Relaxed structures from a DFT study of CHCHC adsorbed on Ir(111)

They can include metastable forms and reference structures, such as a clean host or a free molecule. Learned potentials proposed many of the starting structures, and made any amorphous part.

A slab (C3H2Ir96), relaxed in rev-vdW-DF2 with the first 64 atoms held:
101
Lattice="10.9144 0 0 -5.4572 9.4522 0 0 0 27.5" pbc="T T F"
Ir 1.364 0.788 6
Ir 4.093 0.788 6
Ir 6.822 0.788 6
Ir 9.55 0.788 6
Ir 0 3.151 6
Ir 2.729 3.151 6
Ir 5.457 3.151 6
Ir 8.186 3.151 6
Ir -1.364 5.514 6
Ir 1.364 5.514 6
Ir 4.093 5.514 6
Ir 6.822 5.514 6
Ir -2.729 7.877 6
Ir 0 7.877 6
Ir 2.729 7.877 6
Ir 5.457 7.877 6
Ir 0 0 8.228
Ir 2.729 0 8.228
Ir 5.457 0 8.228
Ir 8.186 0 8.228
Ir -1.364 2.363 8.228
Ir 1.364 2.363 8.228
Ir 4.093 2.363 8.228
Ir 6.822 2.363 8.228
Ir -2.729 4.726 8.228
Ir 0 4.726 8.228
Ir 2.729 4.726 8.228
Ir 5.457 4.726 8.228
Ir -4.093 7.089 8.228
Ir -1.364 7.089 8.228
Ir 1.364 7.089 8.228
Ir 4.093 7.089 8.228
Ir 0 1.575 10.456
Ir 2.729 1.575 10.456
Ir 5.457 1.575 10.456
Ir 8.186 1.575 10.456
Ir -1.364 3.938 10.456
Ir 1.364 3.938 10.456
Ir 4.093 3.938 10.456
Ir 6.822 3.938 10.456
Ir -2.729 6.301 10.456
Ir 0 6.301 10.456
Ir 2.729 6.301 10.456
Ir 5.457 6.301 10.456
Ir -4.093 8.665 10.456
Ir -1.364 8.665 10.456
Ir 1.364 8.665 10.456
Ir 4.093 8.665 10.456
Ir 1.364 0.788 12.684
Ir 4.093 0.788 12.684
Ir 6.822 0.788 12.684
Ir 9.55 0.788 12.684
Ir 0 3.151 12.684
Ir 2.729 3.151 12.684
Ir 5.457 3.151 12.684
Ir 8.186 3.151 12.684
Ir -1.364 5.514 12.684
Ir 1.364 5.514 12.684
Ir 4.093 5.514 12.684
Ir 6.822 5.514 12.684
Ir -2.729 7.877 12.684
Ir 0 7.877 12.684
Ir 2.729 7.877 12.684
Ir 5.457 7.877 12.684
Ir 0.007 0 14.885
Ir 8.201 0.001 14.906
Ir 1.375 2.339 14.915
Ir 4.081 2.348 14.914
Ir 6.817 2.359 14.893
Ir 9.543 2.354 14.879
Ir 0.005 4.717 14.897
Ir 2.729 4.723 14.901
Ir 5.447 4.726 14.899
Ir 8.18 4.724 14.895
Ir -4.086 7.107 14.932
Ir -1.357 7.083 14.89
Ir 1.378 7.087 14.89
Ir 4.111 7.104 14.916
Ir -2.721 9.451 14.9
Ir 0.002 9.45 14.904
Ir 5.464 1.567 17.079
Ir 8.14 1.599 17.071
Ir -0.03 1.682 17.104
Ir -1.365 3.941 17.081
Ir 1.37 3.948 17.088
Ir 4.086 3.915 17.084
Ir 6.817 3.932 17.078
Ir -2.696 6.258 17.079
Ir 0.024 6.284 17.077
Ir 2.749 6.3 17.084
Ir 5.47 6.253 17.083
Ir -1.284 8.621 17.072
Ir 1.39 8.65 17.083
Ir 2.73 1.585 17.234
Ir -4 8.57 17.189
Ir 4.06 8.643 17.201
C -0.044 0.131 18.329
C 2.315 0.435 18.86
C -4.411 9.326 19.233
H 3.152 0.151 19.513
H -4.506 8.649 20.088

A slab (C3H2Ir96), relaxed in rev-vdW-DF2 with the first 64 atoms held:
101
Lattice="10.9144 0 0 -5.4572 9.4522 0 0 0 27.5" pbc="T T F"
Ir 1.364 0.788 6
Ir 4.093 0.788 6
Ir 6.822 0.788 6
Ir 9.55 0.788 6
Ir 0 3.151 6
Ir 2.729 3.151 6
Ir 5.457 3.151 6
Ir 8.186 3.151 6
Ir -1.364 5.514 6
Ir 1.364 5.514 6
Ir 4.093 5.514 6
Ir 6.822 5.514 6
Ir -2.729 7.877 6
Ir 0 7.877 6
Ir 2.729 7.877 6
Ir 5.457 7.877 6
Ir 0 0 8.228
Ir 2.729 0 8.228
Ir 5.457 0 8.228
Ir 8.186 0 8.228
Ir -1.364 2.363 8.228
Ir 1.364 2.363 8.228
Ir 4.093 2.363 8.228
Ir 6.822 2.363 8.228
Ir -2.729 4.726 8.228
Ir 0 4.726 8.228
Ir 2.729 4.726 8.228
Ir 5.457 4.726 8.228
Ir -4.093 7.089 8.228
Ir -1.364 7.089 8.228
Ir 1.364 7.089 8.228
Ir 4.093 7.089 8.228
Ir 0 1.575 10.456
Ir 2.729 1.575 10.456
Ir 5.457 1.575 10.456
Ir 8.186 1.575 10.456
Ir -1.364 3.938 10.456
Ir 1.364 3.938 10.456
Ir 4.093 3.938 10.456
Ir 6.822 3.938 10.456
Ir -2.729 6.301 10.456
Ir 0 6.301 10.456
Ir 2.729 6.301 10.456
Ir 5.457 6.301 10.456
Ir -4.093 8.665 10.456
Ir -1.364 8.665 10.456
Ir 1.364 8.665 10.456
Ir 4.093 8.665 10.456
Ir 1.364 0.788 12.684
Ir 4.093 0.788 12.684
Ir 6.822 0.788 12.684
Ir 9.55 0.788 12.684
Ir 0 3.151 12.684
Ir 2.729 3.151 12.684
Ir 5.457 3.151 12.684
Ir 8.186 3.151 12.684
Ir -1.364 5.514 12.684
Ir 1.364 5.514 12.684
Ir 4.093 5.514 12.684
Ir 6.822 5.514 12.684
Ir -2.729 7.877 12.684
Ir 0 7.877 12.684
Ir 2.729 7.877 12.684
Ir 5.457 7.877 12.684
Ir -1.367 2.38 14.912
Ir 1.356 2.362 14.891
Ir 4.098 2.361 14.898
Ir 6.826 2.373 14.915
Ir -2.723 4.734 14.906
Ir -0.013 4.714 14.906
Ir 2.729 4.718 14.909
Ir 5.469 4.725 14.923
Ir -1.35 7.082 14.873
Ir 1.366 7.07 14.897
Ir 4.103 7.074 14.901
Ir 6.823 7.078 14.9
Ir -2.729 9.445 14.897
Ir 0.005 9.445 14.892
Ir 2.731 9.448 14.901
Ir 5.455 9.449 14.905
Ir 5.445 1.529 17.072
Ir 8.195 1.491 17.066
Ir 0.014 1.563 17.087
Ir 2.734 1.566 17.083
Ir 1.346 3.925 17.084
Ir 4.051 3.901 17.084
Ir -0.008 6.289 17.071
Ir 2.746 6.282 17.081
Ir -2.705 6.378 17.126
Ir -1.353 8.642 17.07
Ir 1.361 8.632 17.079
Ir 4.101 8.63 17.079
Ir -4.097 8.717 17.079
Ir 6.798 3.816 17.208
Ir -1.357 3.936 17.24
Ir 5.43 6.316 17.24
C 6.904 5.617 18.397
C 8.35 3.697 18.861
C 7.223 4.51 19.252
H 8.531 2.825 19.506
H 6.592 4.224 20.1
